Relaxed point defects in CuIn2Mg4AgAlLiS10 (P21)

Each is one defect in a periodic cell, named by the atoms that it adds and removes. Nearby atoms may have rearranged, and its site needn't be the most stable one. Unless it was free, the lattice is the bulk crystal's, which may come from another functional.

S in place of one Li atom (Ag4Al4Cu4In8Li3Mg16S41, charge -1), loosely relaxed in r2SCAN:
80
Lattice="8.0104 -6.4714 0.0352 8.0104 6.4714 0.0352 -1.9286 0 17.0889" pbc="T T T"
S 14.001 -0.738 1.047
S 5.995 -0.642 1.109
In 5.987 -3.134 1.177
Cu 10.017 -3.136 1.222
S 2.043 -0.821 1.22
In 5.986 3.244 1.201
Cu 9.997 3.333 1.233
S 9.96 -0.82 1.259
S 8.08 -4.008 2.187
Mg -0.045 0.024 2.167
Mg 12.032 0.025 2.245
S 11.911 2.464 2.244
S 3.858 2.567 2.321
S 8.113 2.565 2.319
Mg 4.019 0.089 2.391
Mg 7.964 0.09 2.403
S 7.887 5.852 4.541
Mg 3.949 -3.509 4.609
Mg 8.01 -3.498 4.569
S 4.137 -1.083 4.559
S 7.861 -1.069 4.579
S 12.142 -0.632 4.582
Mg 4.094 3.377 4.742
Mg 7.877 3.392 4.707
S 5.977 1.693 4.954
S 5.999 -4.211 5.732
Al 5.988 -0.428 5.659
Ag 9.889 -0.057 5.701
Ag 2.124 -0.035 5.653
Al 14.02 -0.002 5.697
S 10.055 -3.965 5.789
S 9.86 2.494 5.793
S 6.017 3.345 6.372
S 6.083 -0.866 7.849
S 14.11 -0.747 7.83
Li 6.105 -3.316 8.007
S 1.971 -0.799 8.09
S 9.975 -0.821 8.141
In 10.052 -3.3 8.185
In 9.92 3.194 8.174
In 4.073 0.023 9.049
S 4.074 -4.027 9.057
In 12.103 -0.027 9.063
S 4.156 2.452 9.086
Li -0.022 -0.065 9.192
Li 7.989 -0.003 9.218
S 8.015 -4.069 9.399
S 7.986 2.412 9.439
S 4.13 -0.695 11.435
Al 8.089 -3.25 11.508
Ag 4.074 -3.247 11.495
S 0.096 -0.984 11.47
S 8.083 -0.988 11.484
S 12.137 -0.687 11.464
Ag 4.079 3.218 11.499
Al 8.103 3.214 11.513
Mg 2.066 -0.012 12.533
Mg 10.063 -0.012 12.549
S 6.259 -4.035 12.583
Mg 6.144 0 12.595
Mg 14.161 -0.021 12.623
S 1.894 2.444 12.579
S 6.269 2.45 12.619
S 9.918 2.44 12.63
Mg 6.112 -3.208 14.888
Mg 10.071 -3.184 14.908
S 5.994 -0.752 14.921
S 2.183 -0.74 14.881
S 10.162 -0.727 14.905
Mg 6.103 3.282 14.912
Mg 10.06 3.274 14.916
S 6.018 5.741 14.926
S 4.074 -4.059 15.941
S 4.069 2.39 15.947
In 0.107 0.062 15.997
Cu 4.08 0.068 15.975
In 8.071 0.059 16.033
Cu 12.08 0.089 15.96
S 8.092 -3.926 16.121
S 8.078 2.543 16.134

S in place of one Ag atom (Ag3Al4Cu4In8Li4Mg16S41, charge +1), loosely relaxed in r2SCAN:
80
Lattice="8.0104 -6.4714 0.0352 8.0104 6.4714 0.0352 -1.9286 0 17.0889" pbc="T T T"
S 6.008 -0.688 1.031
In 5.943 -3.165 1.084
S 13.997 -0.717 1.076
In 5.988 3.271 1.107
Cu 10.011 -3.155 1.208
S 2.015 -0.871 1.209
S 10.018 -0.846 1.278
Cu 10.015 3.276 1.252
Mg -0.02 0.108 2.085
S 8.045 -3.936 2.202
S 3.898 2.49 2.245
Mg 4.03 0.039 2.256
Mg 7.975 0.059 2.274
Mg 12.041 0.052 2.306
S 8.064 2.529 2.288
S 11.925 2.503 2.342
Mg 7.773 -3.167 4.461
Mg 3.993 -3.202 4.635
S 4.309 -0.771 4.564
S 12.274 -0.84 4.62
S 7.901 -0.747 4.616
Mg 4.08 3.172 4.55
Mg 7.972 3.225 4.606
S 7.805 5.894 4.556
S 1.773 0.366 4.966
S 9.816 -4.081 5.655
Al 6.073 0.016 5.72
Ag 10.102 0.036 5.668
S 6.017 2.292 5.725
S 5.963 -4.152 5.753
Al 13.935 0.084 5.827
S 9.959 2.58 5.779
S 6.142 -0.813 7.822
S 14.11 -0.805 7.869
Li 6.088 -3.248 8.028
S 10.01 -0.942 8.031
Li 6.141 3.205 7.992
S 2.009 -0.763 8.091
In 10.005 3.277 8.186
In 9.979 -3.407 8.273
S 4.139 2.393 9.038
S 4.087 -4.078 9.067
In 4.12 -0.092 9.082
In 12.065 -0.072 9.108
Li 0.023 -0.107 9.229
Li 8.047 -0.071 9.196
S 7.945 -4.124 9.404
S 8.016 2.391 9.368
S 8.103 -1.032 11.446
Ag 4.075 -3.289 11.52
Al 8.079 -3.289 11.53
S 0.075 -1.034 11.459
S 4.148 -0.743 11.453
S 12.123 -0.747 11.467
Ag 4.09 3.174 11.498
Al 8.086 3.179 11.503
Mg 2.059 -0.068 12.519
S 1.9 2.39 12.543
S 6.254 -4.078 12.59
Mg 6.174 -0.062 12.597
Mg 10.054 -0.066 12.569
Mg 14.152 -0.059 12.631
S 6.261 2.391 12.574
S 9.9 2.385 12.587
Mg 6.12 -3.244 14.893
Mg 10.06 -3.242 14.882
S 2.189 -0.786 14.862
S 6.029 -0.789 14.922
S 10.181 -0.787 14.908
Mg 6.13 3.228 14.88
Mg 10.047 3.231 14.877
S 6.01 5.684 14.924
S 4.061 -4.12 15.897
Cu 4.095 0.043 15.91
S 4.081 2.356 15.901
In 0.106 0.008 15.96
In 8.107 0.018 16.028
Cu 12.088 0.038 15.961
S 8.094 -3.978 16.127
S 8.09 2.501 16.145

S in place of one Cu atom (Ag4Al4Cu3In8Li4Mg16S41, charge +1), loosely relaxed in r2SCAN:
80
Lattice="8.0104 -6.4714 0.0352 8.0104 6.4714 0.0352 -1.9286 0 17.0889" pbc="T T T"
In 5.893 -3.156 1.024
S 5.999 -0.685 1.012
S 14.006 -0.687 1.043
In 6.092 3.321 1.004
S 2.004 -0.869 1.159
Cu 10.008 3.264 1.196
S 10.044 -0.746 1.336
S 10.047 -2.871 1.985
Mg -0.016 -0.027 2.217
Mg 3.998 -0.017 2.247
S 8.07 2.499 2.249
S 7.876 -4.006 2.343
S 11.915 2.521 2.312
Mg 7.874 0.07 2.369
Mg 12.16 0.099 2.42
S 4.092 2.521 2.381
Mg 4.041 -3.213 4.641
S 4.202 -0.76 4.557
S 7.835 -0.777 4.626
Mg 7.939 3.257 4.593
S 7.823 5.705 4.57
Mg 7.931 -3.218 4.679
S 12.203 -0.772 4.667
Mg 4.048 3.267 4.765
Ag 2.007 -0.019 5.607
S 5.985 -4.201 5.739
Al 6.003 0.009 5.701
Ag 10.012 0.04 5.695
Al 14.034 0.015 5.744
S 6.036 2.266 5.736
S 9.966 2.577 5.719
S 9.964 -3.936 5.759
S 6.071 -0.823 7.798
S 14.106 -0.82 7.84
Li 6.097 -3.264 7.988
S 1.963 -0.782 8.049
Li 6.13 3.207 7.99
In 9.998 -3.261 8.149
S 9.979 -0.793 8.105
In 9.992 3.222 8.116
S 4.095 -4.027 9.036
In 4.075 -0.022 9.033
S 4.119 2.443 9.031
In 12.098 -0.02 9.065
Li -0.025 -0.05 9.167
Li 7.976 -0.06 9.201
S 7.99 -4.073 9.327
S 8.009 2.388 9.338
S 0.078 -1.037 11.405
S 4.121 -0.729 11.398
S 12.136 -0.729 11.432
Ag 4.053 -3.268 11.481
Al 8.08 -3.296 11.452
S 8.084 -1.035 11.452
Ag 4.11 3.204 11.481
Al 8.089 3.178 11.459
S 6.242 -4.093 12.498
Mg 2.047 -0.072 12.477
Mg 10.063 -0.073 12.506
S 1.909 2.379 12.46
S 6.271 2.376 12.542
Mg 6.141 -0.073 12.552
Mg 14.158 -0.071 12.584
S 9.896 2.377 12.557
Mg 6.134 -3.299 14.796
Mg 10.04 -3.292 14.787
S 2.17 -0.814 14.828
Mg 6.144 3.194 14.832
Mg 10.034 3.205 14.84
S 5.986 -0.831 14.895
S 10.216 -0.825 14.865
S 6.009 5.646 14.88
S 4.065 -4.126 15.859
In 8.109 -0.065 15.88
In 0.087 0.032 15.897
Cu 4.061 0.032 15.879
Cu 12.107 0.04 15.913
S 4.075 2.338 15.851
S 8.091 -4.009 15.998
S 8.09 2.412 16.124

S in place of one Mg atom (Ag4Al4Cu4In8Li4Mg15S41, charge +2), loosely relaxed in r2SCAN:
80
Lattice="8.0104 -6.4714 0.0352 8.0104 6.4714 0.0352 -1.9286 0 17.0889" pbc="T T T"
S 14.027 -0.676 1.027
In 5.957 -3.428 1.111
S 1.859 -0.985 1.118
S 5.996 -0.8 1.118
In 5.998 3.313 1.115
Cu 10.062 -3.138 1.195
S 9.994 -0.868 1.233
Cu 10.006 3.294 1.187
S 8.076 -3.971 2.236
Mg 12.048 -0.082 2.326
Mg -0.033 0.032 2.253
S 11.86 2.393 2.267
S 8.06 2.488 2.252
S 3.872 2.759 2.273
Mg 8.038 0.061 2.351
S 4.475 -0.107 2.468
S 4.299 -0.838 4.482
Mg 4.005 -3.41 4.596
Mg 7.961 -3.266 4.599
S 7.852 -0.804 4.593
Mg 7.932 3.266 4.584
S 7.83 5.709 4.582
S 12.193 -0.744 4.655
Mg 4.013 3.288 4.681
Ag 2.076 -0.049 5.57
S 6.006 -4.201 5.688
S 9.971 -3.957 5.747
Al 6.118 0.049 5.726
Ag 10.015 0.049 5.701
Al 14.027 0.009 5.742
S 6.001 2.275 5.684
S 9.94 2.591 5.743
S 6.038 -0.831 7.774
S 14.093 -0.803 7.844
Li 6.105 -3.285 7.968
S 1.985 -0.768 7.994
Li 6.114 3.222 7.976
In 9.988 -3.245 8.141
S 9.962 -0.778 8.105
In 9.992 3.229 8.159
S 4.105 -4.015 9.048
In 4.066 0.021 9.045
In 12.085 -0.011 9.073
S 4.11 2.477 9.053
Li 7.962 -0.052 9.226
Li -0.02 -0.033 9.154
S 7.993 -4.049 9.36
S 7.989 2.413 9.352
S 0.08 -1.002 11.417
S 4.108 -0.705 11.405
S 12.121 -0.704 11.444
Ag 4.075 -3.254 11.495
Al 8.076 -3.254 11.482
S 8.054 -0.995 11.499
Ag 4.081 3.223 11.514
Al 8.072 3.209 11.475
Mg 2.04 -0.022 12.489
Mg 10.05 -0.029 12.513
S 1.884 2.427 12.539
S 6.251 -4.05 12.557
Mg 6.106 -0.03 12.595
Mg 14.15 -0.027 12.57
S 6.254 2.416 12.574
S 9.894 2.421 12.558
Mg 6.12 -3.241 14.837
Mg 10.023 3.262 14.824
Mg 10.056 -3.238 14.859
S 2.161 -0.754 14.872
S 10.169 -0.77 14.889
Mg 6.099 3.248 14.855
S 5.994 5.71 14.882
S 5.95 -0.78 14.981
S 4.048 -4.104 15.845
Cu 12.085 0.049 15.912
S 4.067 2.349 15.927
In 0.067 0.025 15.975
Cu 4.04 0.017 16.014
In 8.091 0.016 15.979
S 8.074 -3.96 16.11
S 8.08 2.497 16.103

S in place of one Mg atom (Ag4Al4Cu4In8Li4Mg15S41, charge -2), loosely relaxed in r2SCAN:
80
Lattice="8.0104 -6.4714 0.0352 8.0104 6.4714 0.0352 -1.9286 0 17.0889" pbc="T T T"
S 5.933 -0.677 0.921
Cu 10.103 -3.222 1.126
S 14.028 -0.811 1.07
S 2.02 -0.95 1.241
S 10.079 -0.902 1.191
In 6.017 3.181 1.154
In 6.126 -3.146 1.334
Cu 10.048 3.207 1.259
S 8.213 -4.248 1.937
S 8.101 2.355 2.223
Mg 7.948 -0.195 2.269
Mg -0.049 -0.108 2.325
Mg 4.04 -0.027 2.3
Mg 12.075 -0.007 2.306
S 3.925 2.424 2.257
S 11.978 2.45 2.324
S 7.759 -2.263 3.588
Mg 4.175 -3.333 4.648
S 12.183 -0.866 4.595
S 4.155 -0.839 4.616
Mg 7.886 3.047 4.575
Mg 3.858 3.174 4.629
S 7.8 5.516 4.642
S 7.812 -0.369 4.774
Ag 1.953 0.086 5.607
S 9.818 -3.897 5.733
Al 13.99 -0.064 5.728
S 9.992 2.567 5.729
S 5.995 -4.362 5.765
Ag 10.14 0.012 5.764
Al 5.867 0.067 5.761
S 5.865 2.319 5.774
S 6.075 5.582 7.845
Li 6.137 -3.319 7.871
S 6.026 -0.811 7.857
In 10.022 -3.296 8.025
Li 6.083 3.168 8.02
S 1.956 -0.777 8.083
In 10.031 3.227 8.086
S 10.002 -0.802 8.18
S 4.123 -3.999 9.084
Li -0.056 -0.01 9.133
In 4.051 -0.009 9.082
In 12.125 -0.001 9.064
S 4.091 2.45 9.129
Li 7.973 -0.049 9.184
S 8.015 -4.034 9.366
S 8.043 2.412 9.366
S 0.06 -0.983 11.405
Ag 4.092 -3.251 11.526
Al 8.093 -3.242 11.468
S 8.083 -0.974 11.463
S 4.105 -0.691 11.465
S 12.151 -0.647 11.475
Al 8.1 3.225 11.478
Ag 4.105 3.286 11.541
Mg 2.016 -0.016 12.515
Mg 10.061 -0.003 12.535
S 1.907 2.44 12.511
S 6.282 -4.027 12.584
Mg 6.144 -0.026 12.596
Mg 14.171 -0.005 12.647
S 6.281 2.433 12.571
S 9.902 2.449 12.597
Mg 10.113 -3.196 14.838
S 2.123 -0.769 14.826
Mg 6.098 -3.247 14.928
S 6.033 -0.779 14.9
S 10.215 -0.743 14.858
Mg 10.095 3.248 14.928
Mg 6.146 3.262 14.887
S 6.027 5.714 14.925
Cu 4.053 0.057 15.828
S 4.099 2.372 15.865
S 4.069 -4.074 15.965
S 8.158 -3.975 16.018
In 8.132 0.017 16.013
Cu 12.1 0.086 16.001
In 0.09 0.023 16.059
S 8.101 2.499 16.117

S in place of one Mg atom (Ag4Al4Cu4In8Li4Mg15S41, charge -4), loosely relaxed in r2SCAN:
80
Lattice="8.0104 -6.4714 0.0352 8.0104 6.4714 0.0352 -1.9286 0 17.0889" pbc="T T T"
S 5.974 -0.814 0.922
S 14.004 -0.925 1.007
In 6.169 3.052 0.992
In 5.837 -3.215 1.162
Cu 9.618 -3.043 1.151
S 9.849 -0.753 1.195
Cu 10.131 3.261 1.235
S 2.031 -0.942 1.316
S 4.524 1.531 1.896
S 7.9 -4.103 2.238
Mg -0.049 -0.102 2.152
S 8.207 2.421 2.248
Mg 12.018 -0.393 2.346
Mg 7.783 0.001 2.257
S 11.919 2.197 2.325
S 11.429 -3.221 2.529
S 4.282 -1.013 4.546
S 7.883 -0.858 4.537
Mg 7.925 3.194 4.547
S 7.838 5.633 4.5
Mg 4.057 -3.406 4.624
Mg 7.936 -3.317 4.563
S 12.175 -0.714 4.775
Mg 3.945 3.311 4.835
Ag 2.154 -0.075 5.377
Al 5.997 -0.113 5.591
S 5.969 2.179 5.582
S 6.055 -4.299 5.785
S 9.898 -4.004 5.807
Al 14.105 -0.11 5.785
S 9.924 2.49 5.759
Ag 9.9 -0.084 5.914
S 6.272 -0.664 7.748
S 6.238 5.357 7.712
Li 6.149 -3.116 7.927
S 1.767 -0.539 7.915
Li 6.067 2.961 7.916
In 9.903 3.479 8.028
In 9.979 -3.389 8.211
S 10.067 -0.984 8.24
In 4.045 -0.387 8.995
In 12.249 0.38 8.975
S 4.076 2.183 9.05
S 4.079 -2.988 9.088
Li -0.18 -0.073 9.139
Li 8.125 -0.067 9.153
S 7.891 -4.092 9.428
S 8.087 2.399 9.35
S 0.095 -1.002 11.428
Ag 4.051 3.19 11.372
Al 8.137 3.208 11.448
Al 8.016 -3.256 11.507
S 8.064 -0.995 11.465
S 12.159 -0.776 11.526
Ag 4.057 -3.141 11.626
S 4.087 -0.558 11.576
Mg 10.111 -0.113 12.521
S 6.308 2.447 12.515
S 6.22 -4.065 12.617
Mg 14.129 -0.07 12.631
Mg 2.001 0.02 12.563
Mg 6.156 0.007 12.586
S 9.91 2.37 12.583
S 1.833 2.46 12.562
Mg 6.198 3.311 14.79
Mg 6.127 -3.284 14.943
Mg 10.075 -3.236 14.908
S 2.147 -0.775 14.859
S 6.074 -0.83 14.854
S 10.167 -0.783 14.896
Mg 10.096 3.249 14.857
S 6.109 5.737 14.939
S 4.182 2.312 15.683
S 4.055 -4.163 15.904
Cu 4.143 -0.028 15.863
Cu 12.12 -0.017 15.953
In 8.09 0.056 15.998
S 8.119 2.534 16.086
S 8.114 -3.978 16.168
In 0.173 -0.019 16.205

S in place of one Mg atom (Ag4Al4Cu4In8Li4Mg15S41, charge +1, atomic moments summing to 0.8 μB), loosely relaxed in r2SCAN:
80
Lattice="8.0104 -6.4714 0.0352 8.0104 6.4714 0.0352 -1.9286 0 17.0889" pbc="T T T"
S 14 -0.678 1.03
In 5.927 -3.409 1.097
S 6.031 -0.842 1.079
In 5.94 3.318 1.135
Cu 9.956 -3.127 1.173
S 1.887 -0.959 1.156
S 9.971 -0.837 1.237
Cu 9.966 3.292 1.196
S 8.041 -3.998 2.236
Mg -0.046 0.004 2.232
Mg 12.031 -0.082 2.32
Mg 7.987 0.056 2.332
S 11.849 2.393 2.275
S 8.028 2.494 2.253
S 3.817 2.733 2.253
S 4.66 0.007 2.572
S 4.331 -0.864 4.539
Mg 4.023 -3.403 4.582
Mg 7.971 -3.267 4.578
S 7.886 -0.803 4.603
Mg 4.03 3.263 4.629
Mg 7.933 3.256 4.578
S 7.848 5.703 4.589
S 12.217 -0.763 4.653
Ag 2.098 -0.049 5.555
S 6.02 -4.199 5.698
S 9.988 -3.956 5.737
Al 6.129 0.026 5.728
Ag 10.046 0.042 5.689
Al 14.045 0.009 5.731
S 6.006 2.264 5.695
S 9.952 2.585 5.739
S 6.077 -0.816 7.81
S 14.113 -0.798 7.843
Li 6.117 -3.272 7.968
S 2.012 -0.763 7.999
Li 6.118 3.221 7.963
In 10.006 -3.246 8.119
S 9.975 -0.777 8.106
In 10.006 3.233 8.14
S 4.112 -4.015 9.044
Li 0.002 -0.028 9.145
In 4.089 0.015 9.059
In 12.1 -0.015 9.068
S 4.119 2.476 9.057
Li 7.983 -0.037 9.226
S 8.004 2.425 9.347
S 8.013 -4.045 9.35
S 0.079 -0.998 11.401
S 4.101 -0.697 11.422
S 12.119 -0.697 11.443
Al 8.08 -3.252 11.478
Ag 4.067 -3.248 11.494
S 8.055 -0.991 11.481
Ag 4.078 3.227 11.518
Al 8.074 3.214 11.477
S 6.25 -4.043 12.545
Mg 2.026 -0.025 12.514
Mg 10.044 -0.031 12.53
S 1.884 2.428 12.537
Mg 6.111 -0.031 12.601
Mg 14.153 -0.026 12.576
S 6.255 2.419 12.571
S 9.892 2.424 12.563
Mg 6.096 -3.241 14.846
Mg 10.02 3.268 14.845
Mg 10.036 -3.244 14.876
S 2.138 -0.753 14.873
S 10.139 -0.781 14.879
Mg 6.079 3.252 14.87
S 5.982 5.701 14.86
S 5.947 -0.778 14.959
S 4.034 -4.124 15.842
Cu 12.061 0.027 15.899
S 4.049 2.352 15.933
In 0.034 0.001 16.005
Cu 4.033 0.025 15.994
In 8.077 0.02 15.995
S 8.051 -3.976 16.1
S 8.066 2.503 16.1

S in place of one Mg atom (Ag4Al4Cu4In8Li4Mg15S41, charge -1, atomic moments summing to 0.7 μB), loosely relaxed in r2SCAN:
80
Lattice="8.0104 -6.4714 0.0352 8.0104 6.4714 0.0352 -1.9286 0 17.0889" pbc="T T T"
S 6.007 -0.745 0.976
S 14.06 -0.789 1.073
In 6.075 -3.256 1.156
Cu 10.041 -3.283 1.157
S 10.105 -0.928 1.202
In 6.022 3.202 1.159
S 2.035 -0.927 1.251
Cu 10.053 3.231 1.254
S 8.173 -4.149 2.098
Mg 8.038 -0.102 2.243
S 8.108 2.388 2.249
Mg -0.023 -0.077 2.334
Mg 4.073 -0.04 2.307
Mg 12.097 -0.01 2.307
S 3.938 2.413 2.253
S 11.979 2.448 2.305
S 7.617 -2.089 3.654
Mg 4.165 -3.318 4.643
S 12.209 -0.867 4.587
S 4.161 -0.819 4.635
Mg 7.897 3.118 4.592
Mg 3.889 3.17 4.623
S 7.815 5.556 4.646
S 7.849 -0.37 4.853
S 9.786 -3.829 5.647
Ag 1.953 0.15 5.6
S 6 -4.332 5.746
Al 13.998 -0.038 5.734
S 9.989 2.577 5.717
Ag 10.226 0.048 5.791
Al 5.844 0.064 5.829
S 5.894 2.308 5.768
S 6.053 5.602 7.84
Li 6.105 -3.33 7.888
S 5.999 -0.818 7.897
In 9.968 -3.284 7.978
Li 6.063 3.186 8.025
S 1.936 -0.766 8.052
In 10.008 3.237 8.086
S 9.966 -0.793 8.165
S 4.095 -4.002 9.074
Li -0.066 -0.022 9.143
In 4.006 0 9.101
In 12.095 -0.004 9.069
S 4.04 2.456 9.071
Li 7.953 -0.038 9.205
S 8.003 -4.043 9.348
S 8.018 2.42 9.355
S 0.077 -0.992 11.413
Ag 4.087 -3.255 11.514
Al 8.098 -3.255 11.455
S 8.089 -0.989 11.464
S 4.101 -0.697 11.473
S 12.149 -0.674 11.466
Al 8.093 3.217 11.472
Ag 4.089 3.252 11.496
Mg 2.022 -0.027 12.534
Mg 10.067 -0.024 12.532
S 1.901 2.427 12.524
S 6.281 -4.044 12.559
Mg 6.152 -0.03 12.586
Mg 14.172 -0.025 12.629
S 6.268 2.426 12.559
S 9.897 2.429 12.585
Mg 6.135 -3.25 14.876
Mg 10.112 -3.227 14.854
S 2.161 -0.785 14.861
S 6.05 -0.79 14.903
S 10.224 -0.773 14.864
Mg 6.152 3.228 14.88
Mg 10.083 3.23 14.897
S 6.048 5.682 14.913
S 4.094 -4.132 15.886
Cu 4.088 0.025 15.892
S 4.106 2.347 15.896
In 0.099 -0.005 16.044
In 8.151 0.002 16.012
Cu 12.119 0.022 15.977
S 8.143 -3.995 16.051
S 8.113 2.484 16.127

S in place of one Al atom (Ag4Al3Cu4In8Li4Mg16S41, charge +1), loosely relaxed in r2SCAN:
80
Lattice="8.0104 -6.4714 0.0352 8.0104 6.4714 0.0352 -1.9286 0 17.0889" pbc="T T T"
In 5.995 -3.228 1.106
S 6.002 -0.742 1.051
S 14.011 -0.726 1.056
In 5.994 3.265 1.105
Cu 10.02 -3.2 1.219
S 1.996 -0.885 1.22
Cu 10.017 3.27 1.221
S 10.016 -0.884 1.26
S 8.08 -3.988 2.248
Mg -0.043 0.027 2.207
Mg 4.021 0.035 2.205
Mg 7.977 0.032 2.223
S 8.077 2.469 2.237
Mg 12.043 0.026 2.272
S 3.918 2.471 2.254
S 11.927 2.483 2.3
Mg 7.985 3.261 4.524
Mg 4.028 -3.347 4.61
Mg 7.93 -3.331 4.573
S 4.135 -0.823 4.584
S 7.865 -0.805 4.617
S 12.194 -0.781 4.596
Mg 3.986 3.25 4.558
S 7.832 5.702 4.57
Ag 1.967 0.024 5.629
S 5.997 -4.23 5.716
S 9.965 -3.901 5.746
S 5.982 -0.03 5.662
Ag 10.046 0.009 5.659
Al 14.013 -0.021 5.712
S 6.001 2.378 5.67
S 9.953 2.559 5.748
S 6.074 -0.877 7.842
S 14.095 -0.807 7.832
Li 6.125 -3.357 7.976
Li 6.137 3.228 8
In 10.015 -3.23 8.141
S 1.97 -0.773 8.053
S 9.997 -0.764 8.096
In 10.003 3.223 8.144
S 4.128 2.461 9.048
S 4.114 -4.003 9.065
In 4.041 0.011 9.086
In 12.109 -0.001 9.094
Li -0.028 -0.032 9.173
Li 8.038 -0.017 9.236
S 8.023 -4.044 9.358
S 8.01 2.424 9.361
S 0.085 -0.993 11.416
S 4.131 -0.705 11.429
Ag 4.083 -3.257 11.531
Al 8.095 -3.255 11.495
S 8.088 -0.994 11.455
S 12.139 -0.693 11.455
Ag 4.088 3.232 11.513
Al 8.091 3.22 11.497
Mg 2.045 -0.034 12.527
S 1.904 2.423 12.537
S 6.27 -4.052 12.561
Mg 6.158 -0.028 12.597
Mg 10.059 -0.032 12.554
Mg 14.168 -0.035 12.623
S 6.265 2.423 12.562
S 9.905 2.422 12.58
Mg 6.125 -3.239 14.875
Mg 10.06 -3.234 14.881
S 2.173 -0.776 14.865
S 6.008 -0.783 14.916
S 10.176 -0.778 14.891
Mg 6.124 3.233 14.877
Mg 10.058 3.239 14.885
S 6.012 5.688 14.908
S 4.077 -4.125 15.894
Cu 4.078 0.033 15.934
Cu 12.087 0.034 15.944
S 4.077 2.347 15.898
In 0.087 0.011 15.976
In 8.098 0.01 16.015
S 8.092 -3.978 16.122
S 8.092 2.492 16.125

S in place of one In atom (Ag4Al4Cu4In7Li4Mg16S41, charge +1), loosely relaxed in r2SCAN:
80
Lattice="8.0104 -6.4714 0.0352 8.0104 6.4714 0.0352 -1.9286 0 17.0889" pbc="T T T"
S 6 -0.778 1.026
S 13.994 -0.776 1.053
In 5.991 -3.255 1.151
Cu 9.99 -3.211 1.223
S 2.018 -0.867 1.208
S 9.992 -0.876 1.244
S 5.957 3.208 1.231
Cu 10.032 3.266 1.239
S 3.931 2.525 2.162
S 8.079 2.511 2.17
S 8.082 -4.041 2.263
Mg -0.035 -0.031 2.251
Mg 4.049 0.003 2.251
Mg 7.951 0.012 2.26
Mg 12.015 -0.019 2.322
S 11.916 2.44 2.319
Mg 4.021 -3.25 4.634
Mg 7.944 -3.248 4.59
S 4.185 -0.789 4.55
S 7.826 -0.788 4.561
S 12.196 -0.799 4.615
Mg 4.039 3.235 4.613
Mg 7.935 3.232 4.567
S 7.825 5.674 4.588
Ag 2.004 0 5.612
Ag 10.005 0.002 5.649
S 6 -4.215 5.692
S 9.978 -3.919 5.72
Al 6.002 -0.014 5.661
Al 14.015 -0.004 5.713
S 6 2.249 5.659
S 9.948 2.553 5.729
S 6.082 -0.81 7.779
S 14.092 -0.81 7.828
Li 6.111 3.201 7.944
Li 6.116 -3.27 7.966
In 10.012 -3.242 8.118
S 1.967 -0.773 8.053
S 9.978 -0.775 8.089
In 9.984 3.228 8.124
S 4.099 -4.008 9.041
In 4.086 -0.011 9.021
In 12.094 -0.005 9.061
S 4.115 2.46 9.054
Li -0.03 -0.033 9.164
Li 7.978 -0.036 9.196
S 8.023 -4.047 9.365
S 7.994 2.424 9.37
S 0.082 -0.988 11.43
S 4.126 -0.695 11.404
S 12.135 -0.695 11.442
Ag 4.082 -3.248 11.495
Al 8.1 -3.249 11.489
S 8.088 -0.988 11.463
Ag 4.086 3.224 11.509
Al 8.081 3.224 11.494
Mg 2.056 -0.02 12.492
Mg 10.064 -0.029 12.528
S 6.267 -4.046 12.561
Mg 6.143 -0.017 12.56
Mg 14.155 -0.03 12.601
S 1.903 2.433 12.57
S 6.259 2.435 12.601
S 9.904 2.427 12.578
Mg 6.105 -3.229 14.854
Mg 10.052 -3.232 14.91
S 2.173 -0.752 14.859
S 6.002 -0.759 14.905
S 10.181 -0.778 14.89
Mg 6.12 3.229 14.917
Mg 10.066 3.248 14.866
S 6.001 5.684 14.908
S 4.071 -4.138 15.919
Cu 4.076 0.065 15.949
In 0.076 0.012 15.968
In 8.103 0.012 16.008
Cu 12.084 0.026 16.026
S 4.061 2.309 16.04
S 8.067 -3.974 16.114
S 8.109 2.496 16.123

Li in place of one S atom (Ag4Al4Cu4In8Li5Mg16S39, charge +1), loosely relaxed in r2SCAN:
80
Lattice="8.0104 -6.4714 0.0352 8.0104 6.4714 0.0352 -1.9286 0 17.0889" pbc="T T T"
In 5.991 -3.242 1.101
S 6.032 -0.757 1.077
S 13.996 -0.757 1.107
In 6.027 3.23 1.079
Cu 10.018 -3.178 1.205
S 2.006 -0.92 1.224
S 10.017 -0.877 1.276
Cu 10.02 3.22 1.261
S 8.097 -4.025 2.231
Mg -0.031 0.002 2.2
Mg 4.033 -0.002 2.233
S 3.92 2.447 2.214
Mg 7.993 -0.037 2.346
S 8.066 2.45 2.299
Mg 12.027 -0.02 2.357
S 11.95 2.466 2.352
Mg 4.288 2.926 4.53
Mg 7.96 3.425 4.529
Mg 7.789 -3.57 4.566
Mg 4.039 -3.032 4.568
S 7.904 -1.012 4.67
S 12.116 -0.999 4.679
S 4.123 -0.532 4.662
S 7.877 5.913 4.657
S 5.826 -4.243 5.747
Li 10.036 -1.845 5.654
Al 6.086 -0.053 5.725
Al 13.929 -0.041 5.744
Ag 1.946 0.934 5.736
S 9.976 2.893 5.704
S 6.21 2.218 5.756
Ag 9.98 0.552 6.019
In 9.94 -3.679 7.825
S 6.091 -0.858 7.826
S 14.073 -0.831 7.844
S 9.977 -1.026 7.944
Li 6.058 -3.314 8.034
S 1.997 -0.622 7.985
Li 6.117 3.188 8.022
In 9.979 3.385 8.154
In 12.015 -0.104 9.04
S 4.07 2.462 9.025
Li 8.048 -0.118 9.146
In 4.125 0.009 9.085
S 12.023 2.388 9.058
Li -0.037 -0.052 9.193
S 7.974 -4.096 9.331
S 8.045 2.404 9.337
S 0.084 -1.039 11.42
S 8.107 -1.025 11.422
S 4.123 -0.759 11.42
S 12.112 -0.723 11.423
Ag 4.078 -3.325 11.481
Al 8.114 -3.29 11.451
Ag 4.08 3.195 11.5
Al 8.094 3.174 11.485
S 6.279 -4.076 12.535
Mg 2.048 -0.075 12.524
S 1.9 2.381 12.531
S 6.259 2.373 12.535
Mg 6.163 -0.088 12.572
Mg 10.052 -0.069 12.559
Mg 14.152 -0.059 12.593
S 9.9 2.387 12.589
Mg 6.134 3.201 14.849
Mg 6.128 -3.274 14.853
Mg 10.054 -3.267 14.87
S 2.177 -0.805 14.877
S 6.017 -0.815 14.91
S 10.178 -0.809 14.904
Mg 10.05 3.209 14.892
S 6.005 5.661 14.897
S 4.078 -4.154 15.899
Cu 4.093 -0.002 15.943
S 4.086 2.316 15.881
In 0.082 -0.022 15.975
In 8.097 -0.011 16.021
Cu 12.089 -0.002 15.971
S 8.088 -4.006 16.124
S 8.083 2.472 16.145
